Relaxed structures: Fm-3m ThSe(100) on F-43m CdS(100)

2 cells of ThSe(100) on 2 of CdS(100), with [010] along [001]; the film is strained by −1.1% and −1.1% in the plane and +0.7% along its normal. The learned potential PET-MAD placed the film on the substrate, for up to three pairs of terminations. DFT then relaxed up to 6 Å on each side of the interface, with the rest of the substrate held and the rest of the film rigid, and the same atoms of each slab alone.

The interface (16 Cd, 16 S, 8 Se and 8 Th atoms), relaxed in r2SCAN+rVV10:
48
Lattice="4.1451 4.1451 0 -4.1451 4.1451 0 0 0 46.08" pbc="T T F"
Cd 0.002 8.282 6.569
S -1.817 4.143 6.769
S 1.823 4.144 6.773
Cd -2.072 2.071 8.263
Cd -2.072 6.214 8.26
S 0.001 2.061 9.745
S 0 6.23 9.745
Cd 0 0 11.195
Cd 0 4.145 11.195
S -2.072 4.145 12.66
S 2.072 4.145 12.66
Cd -2.072 2.072 14.126
Cd 2.073 2.073 14.126
S 0 2.072 15.591
S 0 6.218 15.591
Cd 0 0 17.057
Cd 0 4.145 17.057
S -2.072 4.145 18.522
S 2.072 4.145 18.522
Cd -2.072 2.072 19.988
Cd 2.072 2.072 19.988
S 0 2.072 21.453
S 0 6.218 21.453
Cd 0 0 22.919
Cd 0 4.145 22.919
S -2.054 4.147 24.409
S 2.054 4.147 24.409
Cd -2.073 2.074 25.857
Cd 2.072 2.075 25.858
S 0 1.762 27.356
S 0.001 6.541 27.355
Cd -0.005 4.151 27.701
Se -2.06 4.154 29.894
Se 2.061 4.15 29.894
Th -0.002 2.033 30.342
Th 0.003 6.271 30.341
Th -2.056 4.156 32.919
Th 2.065 4.163 32.918
Se 0.008 2.076 33.352
Se 0.002 6.243 33.352
Se -2.066 4.161 35.966
Se 2.079 4.161 35.966
Th 0.005 2.088 36.374
Th 0.005 6.233 36.374
Th -2.065 4.131 38.843
Th 2.08 4.131 38.843
Se 0.008 2.061 39.489
Se 0.008 6.206 39.489

The strained slab of Fm-3m ThSe(100) alone (8 Se and 8 Th atoms), relaxed in r2SCAN+rVV10:
16
Lattice="4.1451 4.1451 0 -4.1451 4.1451 0 0 0 23.04" pbc="T T F"
Se -2.059 4.171 6.693
Se 2.086 4.171 6.693
Th 0.014 2.099 7.357
Th 0.014 6.244 7.357
Th -2.058 4.175 9.828
Th 2.087 4.175 9.828
Se 0.015 2.103 10.28
Se 0.015 6.248 10.28
Se -2.058 4.18 12.878
Se 2.087 4.18 12.878
Th 0.014 2.108 13.286
Th 0.014 6.253 13.286
Th -2.056 4.151 15.755
Th 2.089 4.151 15.755
Se 0.016 2.08 16.401
Se 0.016 6.226 16.401

The interface (16 Cd, 16 S, 8 Se and 8 Th atoms), relaxed in r2SCAN+rVV10:
48
Lattice="4.1451 4.1451 0 -4.1451 4.1451 0 0 0 48" pbc="T T F"
S 1.972 4.136 6.654
Cd 2.097 2.537 8.412
Cd 2.101 5.748 8.4
S 0.008 2.068 9.815
S 0.016 6.221 9.812
Cd -4.126 4.144 11.289
Cd -0.021 4.146 11.283
S -2.072 4.145 12.742
S 2.072 4.145 12.742
Cd -2.072 2.072 14.207
Cd 2.073 2.073 14.207
S 0 2.072 15.673
S 0 6.218 15.673
Cd 0 0 17.138
Cd 0 4.145 17.138
S -2.072 4.145 18.604
S 2.072 4.145 18.604
Cd -2.072 2.072 20.069
Cd 2.072 2.072 20.069
S 0 2.072 21.535
S 0 6.218 21.535
Cd 0 0 23
Cd 0 4.145 23
S -2.072 4.145 24.466
S 2.072 4.145 24.466
Cd -2.074 6.186 25.895
Cd -2.074 2.112 25.959
S 0.043 2.079 27.389
S -0.045 6.22 27.387
Cd 0.613 4.154 28.782
Cd 3.541 4.153 28.782
S -2.073 3.7 29.826
Th 2.068 5.669 31.671
Se 0.283 3.319 31.963
Se -0.279 7.482 31.971
Th -2.062 5.189 32.099
Th -0.105 3.349 34.868
Th 0.109 7.479 34.872
Se 2.081 5.311 35.046
Se -2.078 5.52 35.155
Se 0.004 3.341 37.803
Se 0.003 7.486 37.803
Th -2.07 5.413 38.212
Th 2.075 5.413 38.212
Th 0.005 3.312 40.681
Th 0.005 7.457 40.681
Se -2.068 5.386 41.327
Se 2.077 5.386 41.327
